Relaxed point defects in MoV6Tc2 (I4/mmm)

Each is one defect in a periodic cell, named by the atoms that it adds and removes. Nearby atoms may have rearranged, and its site needn't be the most stable one. Unless it was free, the lattice is the bulk crystal's, which may come from another functional.

One V vacancy (Mo10Tc20V59), relaxed in r2SCAN:
89
Lattice="9.0008 -3.0003 0 3.0003 9.0008 0 -1.5001 -1.5001 13.5796" pbc="T T T"
Mo 6 0 0.009
Mo 5.977 3.007 0.01
Mo 8.993 2.977 0.01
Mo 3 6.001 0.009
Mo 6.008 6.024 0.01
Mo 9.024 5.993 0.011
V 4.516 -1.505 1.533
V 7.516 -1.502 1.511
V 4.486 1.505 1.511
V 7.487 1.507 1.533
V 1.498 4.487 1.509
V 4.508 4.516 1.533
V 7.502 4.501 1.532
V 10.495 4.487 1.534
V 4.504 7.517 1.511
V 1.501 1.501 1.55
V 0.001 -0.005 3.034
V 3.006 0.002 3.034
V 6.001 0 3.049
V 8.996 0 3.035
V 3 3.007 3.033
V 5.996 3.003 3.057
V 8.999 2.995 3.056
V 3.001 6.001 3.051
V 6.003 6.007 3.056
V 9.006 5.998 3.058
Tc 4.502 -1.498 4.549
Tc 7.504 -1.502 4.545
Tc 1.5 1.501 4.54
Tc 4.498 1.502 4.543
Tc 7.499 1.499 4.549
Tc 1.499 4.499 4.544
Tc 4.499 4.503 4.549
Tc 4.502 7.504 4.545
Tc 7.501 4.501 4.553
Tc 10.504 4.499 4.55
V 0.002 0 6.021
V 3.001 0.002 6.023
V 6 0 6.022
V 9.001 0 6.023
V 3 3.001 6.019
V 6 3.001 6.027
V 9.001 2.998 6.025
V 3.001 6 6.026
V 6.002 6.003 6.025
V 9.002 5.999 6.029
V 1.504 -1.503 7.562
V 4.5 -1.5 7.56
V 7.497 -1.498 7.562
V 1.502 1.503 7.56
V 4.5 1.499 7.559
V 7.501 1.499 7.561
V 1.499 4.499 7.559
V 4.499 4.5 7.561
V 7.5 4.5 7.563
V 10.498 4.497 7.564
Tc 6.01 -3.003 9.045
Tc 0 -0.001 9.022
Tc 2.991 0.001 9.043
Tc 5.999 -0.002 9.036
Tc 8.999 -0.01 9.043
Tc 2.998 3.001 9.035
Tc 6 3 9.038
Tc 9.002 2.998 9.037
Tc 3.001 6.009 9.045
Tc 6.002 6.002 9.037
V 4.5 -1.501 10.528
V 4.496 1.499 10.529
V 7.5 1.496 10.531
V 1.499 4.499 10.527
V 4.5 4.503 10.531
V 7.504 4.499 10.53
V 1.476 -1.473 10.554
V 7.525 -1.529 10.555
V 1.473 1.476 10.554
V 10.528 4.524 10.557
V 5.968 -3.004 12.046
V 3.031 0.002 12.044
V 8.997 0.03 12.045
V 3.002 5.969 12.045
V 6.011 -0.016 12.06
V 2.983 2.988 12.059
V 5.999 2.999 12.066
V 9.015 3.011 12.061
V 5.988 6.015 12.061
Mo 7.548 -1.555 13.521
Mo -1.445 -1.452 13.521
Mo 1.452 -1.445 13.521
Mo 1.446 1.452 13.52

One Mo vacancy (Mo9Tc20V60), relaxed in r2SCAN:
89
Lattice="9.0008 -3.0003 0 3.0003 9.0008 0 -1.5001 -1.5001 13.5796" pbc="T T T"
Mo 2.957 0.014 0.001
Mo 5.985 -0.017 0
Mo 8.987 -0.044 0
Mo 2.983 3.016 0
Mo 6.001 3 0
Mo 9.018 2.985 0
Mo 3.014 6.045 0
Mo 6.016 6.018 0
Mo 9.044 5.986 -0.001
V 4.5 -1.499 1.523
V 7.523 -1.544 1.506
V 1.455 1.48 1.505
V 4.472 1.515 1.524
V 7.488 1.472 1.523
V 1.501 4.502 1.524
V 4.515 4.531 1.523
V 7.531 4.488 1.524
V 10.547 4.523 1.504
V 4.48 7.548 1.506
V 2.98 0.009 3.042
V 8.993 -0.019 3.042
V 3.008 6.022 3.042
V 9.021 5.994 3.042
V 0 0.001 3.093
V 5.984 0.002 3.052
V 3.002 3.018 3.052
V 6.001 3.001 3.05
V 9 2.985 3.052
V 6.017 6.001 3.051
Tc 4.5 -1.499 4.543
Tc 7.495 -1.5 4.545
Tc 1.5 1.507 4.544
Tc 4.497 1.503 4.544
Tc 7.498 1.497 4.544
Tc 1.501 4.501 4.544
Tc 4.504 4.504 4.544
Tc 7.504 4.498 4.545
Tc 10.501 4.496 4.543
Tc 4.506 7.502 4.545
V 0 0.001 6.026
V 3.001 0.004 6.023
V 5.997 -0.001 6.024
V 8.999 0.001 6.024
V 3.002 3.005 6.024
V 6.002 2.999 6.023
V 9.002 2.996 6.024
V 3.004 6 6.023
V 6.004 6.001 6.024
V 8.999 5.999 6.023
V 1.501 -1.499 7.557
V 4.497 -1.501 7.555
V 7.497 -1.5 7.557
V 1.499 1.504 7.556
V 4.499 1.501 7.557
V 7.499 1.496 7.556
V 1.502 4.499 7.556
V 4.504 4.501 7.556
V 7.5 4.496 7.557
V 10.501 4.499 7.553
Tc 5.995 -3.002 9.035
Tc 0 0.005 9.036
Tc 2.997 0.002 9.035
Tc 5.997 -0.004 9.036
Tc 9 -0.001 9.036
Tc 3.003 3.003 9.036
Tc 6.004 2.997 9.036
Tc 9.001 2.994 9.035
Tc 3.006 6 9.035
Tc 6.001 6 9.036
V 1.48 -1.494 10.537
V 4.484 -1.5 10.528
V 7.493 -1.521 10.537
V 1.501 1.515 10.528
V 4.5 1.5 10.529
V 7.499 1.483 10.528
V 1.508 4.519 10.538
V 4.517 4.499 10.528
V 7.521 4.492 10.537
V 10.501 4.499 10.486
V 6.021 -3.047 12.074
V -0.046 -0.023 12.076
V 2.97 0.012 12.056
V 5.986 -0.03 12.056
V 9 -0.001 12.056
V 3.013 3.028 12.056
V 6.029 2.986 12.055
V 9.046 3.02 12.074
V 2.978 6.045 12.074
V 6.001 5.999 12.056

One Tc vacancy (Mo10Tc19V60), relaxed in r2SCAN:
89
Lattice="9.0008 -3.0003 0 3.0003 9.0008 0 -1.5001 -1.5001 13.5796" pbc="T T T"
Mo 5.997 3.002 -0.001
Mo 8.999 2.997 0.001
Mo 6.002 6.004 0.001
Mo 9.003 5.999 0.002
V 4.502 -1.496 1.529
V 7.501 -1.501 1.527
V 1.501 1.502 1.521
V 4.502 1.505 1.525
V 7.501 1.498 1.529
V 1.499 4.502 1.525
V 4.5 4.503 1.529
V 7.502 4.501 1.53
V 10.505 4.5 1.53
V 4.505 7.502 1.527
V 0.001 0 3.053
V 3.003 0.002 3.053
V 5.999 0.002 3.055
V 8.999 0.002 3.053
V 3.002 3.005 3.052
V 6 3.003 3.056
V 8.999 2.997 3.056
V 3.002 6.001 3.056
V 6.005 6.002 3.055
V 9.002 5.999 3.056
Tc 1.502 1.504 4.548
Tc 4.501 -1.5 4.552
Tc 7.498 -1.499 4.551
Tc 4.499 1.502 4.55
Tc 7.501 1.499 4.551
Tc 1.501 4.501 4.552
Tc 4.502 4.504 4.551
Tc 7.504 4.5 4.553
Tc 10.5 4.497 4.552
Tc 4.505 7.5 4.551
V 0.002 0 5.988
V 2.987 0.004 6.032
V 5.996 -0.002 6.024
V 8.999 -0.014 6.032
V 2.999 3.005 6.023
V 6.001 3.001 6.026
V 9.004 2.995 6.025
V 3.004 6.015 6.034
V 6.006 6.003 6.025
V 9.016 5.998 6.034
V 1.467 -1.461 7.59
V 4.5 -1.5 7.553
V 7.532 -1.54 7.59
V 1.46 1.467 7.589
V 4.491 1.505 7.556
V 7.495 1.491 7.557
V 1.499 4.5 7.552
V 4.505 4.508 7.557
V 7.508 4.494 7.557
V 10.54 4.532 7.592
Tc 6.009 -3.007 9.032
Tc 2.99 0.005 9.03
Tc 5.996 -0.01 9.031
Tc 8.995 -0.011 9.031
Tc 2.99 3.004 9.031
Tc 6 2.999 9.034
Tc 9.009 2.995 9.032
Tc 3.005 6.009 9.031
Tc 6.003 6.009 9.031
V 1.466 -1.46 10.493
V 4.499 -1.501 10.53
V 7.533 -1.542 10.494
V 1.458 1.466 10.492
V 4.489 1.505 10.528
V 7.494 1.488 10.528
V 1.499 4.5 10.531
V 4.505 4.51 10.528
V 7.51 4.493 10.529
V 10.541 4.533 10.495
V 6.012 -3.006 12.04
V 2.986 0.003 12.038
V 8.995 -0.014 12.038
V 3.003 6.013 12.04
V -0.002 -0.001 12.08
V 5.993 -0.004 12.053
V 2.996 3.006 12.053
V 5.999 2.999 12.055
V 9.002 2.993 12.055
V 6.006 6.002 12.053
Mo 1.505 -1.5 13.569
Mo 4.5 -1.5 13.578
Mo 7.495 -1.5 13.569
Mo 1.5 1.505 13.569
Mo 1.5 4.5 13.577
Mo 1.5 7.496 13.57
